Relaxed structures from a DFT study of the recoil ejection of OH from the surface of amorphous HfO2 with 6.7 OH per nm²

They can include metastable forms, forms that only their symmetry keeps from distorting, and reference structures, such as a clean host or a free molecule. Many lattices were held, and may come from another functional. Learned potentials proposed many of the starting structures, and made any amorphous part.

A slab (14 H, 28 Hf and 63 O atoms), relaxed in r2SCAN with the first 49 atoms held:
105
Lattice="11.0452 0 0 -0.3012 10.8187 0 0 0 27" pbc="T T F"
H 3.936 6.808 2
O 4.146 7.474 2.655
H 0.503 1.544 3.021
H 2.618 3.776 3.006
O 1.034 0.885 3.479
O 1.971 3.436 3.627
H 6.892 8.544 3.691
O 1.544 9.102 3.869
O 9.528 8.735 4.066
Hf 3.057 7.979 4.209
H 4.377 10.627 4.22
O 2.018 6.307 4.3
O 4.565 9.685 4.311
O 6.901 8.257 4.61
Hf -0.088 9.996 4.559
O 10.165 4.413 4.75
Hf 2.333 1.742 4.914
O 4.261 1.959 4.916
Hf 1.026 4.792 4.981
H 6.879 6.044 4.958
O 9.872 0.572 5.287
O 6.962 5.309 5.578
O 7.57 2.533 5.751
Hf 8.725 8.243 5.782
O 1.72 0.124 5.932
Hf 5.617 9.168 6.042
O 1.548 3.061 6.13
Hf 8.717 4.309 6.109
O 3.958 7.954 6.117
Hf 5.618 2.347 6.356
O 9.403 6.454 6.389
O 10.53 9.066 6.431
O 5.564 0.263 6.567
Hf 8.797 1.012 6.78
O 7.66 9.826 6.836
O 0.983 5.385 6.872
O 5.046 4.194 6.951
O 6.887 7.56 6.973
O 9.74 2.813 7.215
Hf 6.206 5.764 7.69
O 1.466 8.172 7.661
Hf 0.732 10.249 7.7
Hf -0.152 6.857 7.828
Hf 0.517 3.438 7.92
O 7.726 4.499 7.956
O 4.279 2.079 8.061
O 6.846 1.814 8.203
Hf 3.387 7.977 8.179
O 5.192 9.052 8.168
O 9.954 0.171 8.254
O 0.966 1.477 8.329
O 4.179 6.117 8.322
O 2.795 10.173 8.544
Hf 5.153 0.299 8.627
O 10.307 5.039 8.591
Hf 7.381 8.693 8.742
Hf 4.028 4.005 8.752
O 9.408 8.091 8.781
O 2.098 3.849 9.15
O 6.747 6.88 9.457
O 6.678 10.451 9.485
Hf 7.477 3.124 9.606
O 5.77 4.236 9.596
O 0.449 9.91 9.72
O 0.39 6.869 9.908
Hf 10.787 1.066 9.98
O 8.856 1.723 10.241
O -0.066 3.154 10.221
O 3.008 8.112 10.232
O 4.417 0.178 10.513
Hf 10.226 5.152 10.57
Hf 10.157 8.594 10.735
Hf 2.246 10.091 10.745
O 8.286 4.692 10.79
O 7.947 8.76 10.816
H 5.792 4.867 10.906
O 3.193 5.2 11.007
Hf 7.913 0.132 11.122
O 1.57 1.229 11.053
O 6.565 1.866 11.082
Hf 1.865 3.332 11.153
O 3.898 2.865 11.307
Hf 7.424 6.687 11.365
Hf 1.926 6.802 11.365
O 9.622 10.518 11.365
O 9.459 6.837 11.59
O 0.747 5.051 11.799
O 5.874 5.315 11.825
O 0.988 8.615 11.84
Hf 4.931 1.331 12.071
O 3.119 10.683 12.685
O 6.248 10.711 12.688
Hf 4.187 4.673 12.787
O 6.665 7.632 12.945
H 6.16 9.786 12.997
O 2.353 3.603 13.231
O 2.951 6.451 13.151
H 2.525 10.725 13.445
H 6.067 7.137 13.53
O 5.036 2.801 13.597
H 1.68 4.172 13.633
H 3.157 6.906 13.975
H 5.418 2.799 14.479
O 4.914 5.529 14.464
H 5.641 5.211 15.007
